Relaxed surfaces of Pa2AlC (P63/mmc)

Miller indices refer to the conventional cell with roughly a = 3.3 Å, c = 16.8 Å. A slab's termination, or an adsorbate's site, needn't be the most stable one. Unless it was free, the lattice is the bulk crystal's, which may come from another functional.

A (0001) slab (2 Al, 2 C and 4 Pa atoms), relaxed in r2SCAN with the first 3 atoms held:
8
Lattice="3.3049 0 0 -1.6525 2.8621 0 0 0 29.544" pbc="T T F"
C 0 0 11.921
Pa 1.652 0.954 13.452
Al 0 1.908 16.092
Al 1.652 0.954 7.863
Pa 0 1.908 10.393
Pa 1.652 0.954 18.704
C 0 0 20.285
Pa 0 1.908 21.708

A (10-10) slab (8 Al, 8 C and 16 Pa atoms), relaxed in r2SCAN with the first 16 atoms held:
32
Lattice="3.3049 0 0 0 16.6833 0 0 0 27.9026" pbc="T T F"
Pa 1.652 1.531 11.566
Pa 1.652 6.81 11.566
Al 1.652 12.512 11.566
C 0 0 12.52
C 0 8.342 12.52
Al 1.652 4.171 13.474
Pa 1.652 9.873 13.474
Pa 1.652 15.152 13.474
Pa 0 1.531 14.428
Pa 0 6.81 14.428
Al 0 12.512 14.428
C 1.652 0 15.382
C 1.652 8.342 15.382
Al 0 4.171 16.336
Pa 0 9.873 16.336
Pa 0 15.152 16.336
Pa 0 1.524 8.812
Pa 0 6.818 8.812
Al 1.652 4.171 9.185
C 1.652 8.385 9.541
C 1.652 16.64 9.541
Pa 0 9.788 10.561
Pa 0 15.237 10.561
Al 0 4.171 11.274
Al 1.652 12.512 16.629
Pa 1.652 1.447 17.342
Pa 1.652 6.895 17.342
C 0 0.043 18.361
C 0 8.299 18.361
Al 0 12.512 18.717
Pa 1.652 9.866 19.09
Pa 1.652 15.159 19.09

A (10-11) slab (16 Al, 16 C and 32 Pa atoms), relaxed in r2SCAN with the first 22 atoms held:
64
Lattice="6.6098 0 0 1.6525 16.927 0 0 0 26.7837" pbc="T T F"
Pa 3.305 9.086 11.77
Pa 6.61 9.086 11.77
C 1.652 15.959 11.981
C 4.957 15.959 11.981
Pa 1.652 5.906 12.193
Pa 4.957 5.906 12.193
Pa 3.305 14.288 12.663
Pa 6.61 14.288 12.663
Al 1.652 11.526 13.157
Al 4.957 11.526 13.157
C 3.305 7.254 13.392
C 6.61 7.254 13.392
Al 1.652 2.982 13.627
Al 4.957 2.982 13.627
Pa 3.305 0.219 14.121
Pa 6.61 0.219 14.121
Pa 1.652 8.602 14.591
Pa 4.957 8.602 14.591
C 3.305 15.475 14.802
C 6.61 15.475 14.802
Pa 3.305 5.422 15.013
Pa 6.61 5.422 15.013
C 6.622 8.78 8.32
Pa 6.561 1.17 8.586
Pa 3.338 1.264 8.678
Pa 4.689 9.631 8.906
Pa 1.894 9.684 8.973
C 6.613 16.383 9.076
C 3.292 16.528 9.075
Pa 6.62 6.647 9.223
Al 1.466 3.787 9.44
Al 5.143 3.815 9.428
Pa 3.292 6.44 9.413
Pa 1.706 14.881 9.84
Pa 4.9 14.902 9.803
C 4.942 7.75 10.483
C 1.662 7.757 10.493
Al 6.389 11.945 10.589
Al 3.522 12.022 10.596
Pa 1.656 0.749 11.339
Pa 4.954 0.722 11.332
Al 3.319 3.376 11.364
Al 6.596 3.329 11.578
Al 3.319 11.179 15.206
Al 6.596 11.132 15.419
Pa 1.649 13.758 15.445
Pa 4.961 13.786 15.452
Al 6.393 2.486 16.188
Al 3.526 2.562 16.195
C 1.643 6.751 16.29
C 4.972 6.758 16.301
Pa 3.252 16.554 16.943
Pa 6.667 16.532 16.981
Al 1.839 10.72 17.344
Pa 6.622 8.068 17.37
Al 4.771 10.692 17.356
Pa 3.295 7.86 17.561
C 1.665 14.906 17.709
C 4.954 15.052 17.707
Pa 1.411 4.823 17.811
Pa 5.225 4.876 17.877
Pa 6.576 13.243 18.106
Pa 3.354 13.338 18.198
C 3.293 5.728 18.464

A (20-21) slab (16 Al, 16 C and 32 Pa atoms), relaxed in r2SCAN with the first 28 atoms held:
64
Lattice="3.3049 0 0 1.6525 33.4892 0 0 0 28.8198" pbc="T T F"
Pa 1.652 23 12.027
Al 1.652 3.585 12.277
C 3.305 16.133 12.396
Al 1.652 28.681 12.515
Pa 1.652 9.266 12.765
Pa 3.305 0.874 13.002
C 3.305 24.444 13.109
Pa 1.652 14.526 13.216
Pa 3.305 6.133 13.453
Al 1.652 20.207 13.703
C 3.305 32.755 13.822
Al 3.305 11.814 13.941
Pa 1.652 25.889 14.19
Pa 3.305 17.496 14.428
C 1.652 7.577 14.535
Pa 1.652 31.148 14.642
Pa 3.305 22.755 14.879
Al 3.305 3.34 15.129
C 1.652 15.888 15.248
Al 3.305 28.437 15.366
Pa 3.305 9.022 15.616
Pa 1.652 0.629 15.854
C 1.652 24.2 15.961
Pa 3.305 14.281 16.067
Pa 1.652 5.888 16.305
Al 3.305 19.962 16.555
C 1.652 32.511 16.673
Al 1.652 11.57 16.792
Pa 3.305 6.474 8.049
C 1.652 8.02 8.729
Pa 3.305 17.972 8.868
Pa 3.305 23.246 9.283
Al 1.652 20.583 9.418
C 1.652 16.341 9.47
Pa 3.305 9.401 9.819
Al 3.305 3.741 10.045
C 1.652 24.745 10.146
Pa 1.652 1.077 10.221
Pa 3.305 14.867 10.366
Pa 1.652 6.346 10.694
C 1.652 32.927 10.866
Pa 3.305 26.053 11.282
Al 1.652 12.019 11.372
Al 3.305 20.413 11.501
Pa 1.652 17.776 11.608
C 3.305 7.916 11.662
Pa 3.305 31.483 11.763
Pa 3.305 25.68 17.018
Pa 1.652 17.142 17.327
C 3.305 7.253 17.429
Pa 3.305 30.869 17.461
Al 1.652 3.058 17.577
Al 1.652 28.245 17.581
Pa 1.652 22.613 17.783
C 3.305 15.683 18.218
Pa 1.652 8.678 18.385
Pa 3.305 0.286 18.699
Pa 1.652 14.04 18.841
Al 3.305 11.327 18.869
C 3.305 23.93 18.904
C 3.305 32.304 19.596
Al 3.305 28.078 19.664
Pa 1.652 25.427 19.768
Pa 1.652 30.676 20.205

A (0001) slab (8 Al, 8 C and 16 Pa atoms), relaxed in r2SCAN with the first 12 atoms held:
32
Lattice="3.3049 0 0 0 11.4485 0 0 0 29.544" pbc="T T F"
C 0 0 11.921
C 1.652 2.862 11.921
C 0 5.724 11.921
C 1.652 8.586 11.921
Pa 1.652 0.954 13.452
Pa 0 3.816 13.452
Pa 1.652 6.678 13.452
Pa 0 9.54 13.452
Al 0 1.908 16.092
Al 1.652 4.77 16.092
Al 0 7.632 16.092
Al 1.652 10.494 16.092
Al 0 0.457 7.807
Al 0 5.07 7.814
Al 1.652 7.257 7.805
Al 1.652 2.758 7.863
Pa 0 1.946 10.444
Pa 1.652 4.771 10.432
Pa 0 7.621 10.407
Pa 1.652 10.497 10.392
Pa 1.652 0.951 18.699
Pa 0 3.813 18.699
Pa 1.652 6.675 18.699
Pa 0 9.538 18.698
C 1.652 2.859 20.283
C 0 5.721 20.282
C 1.652 8.584 20.282
C 0 11.447 20.283
Pa 0 1.906 21.71
Pa 1.652 4.768 21.709
Pa 0 7.631 21.707
Pa 1.652 10.493 21.708
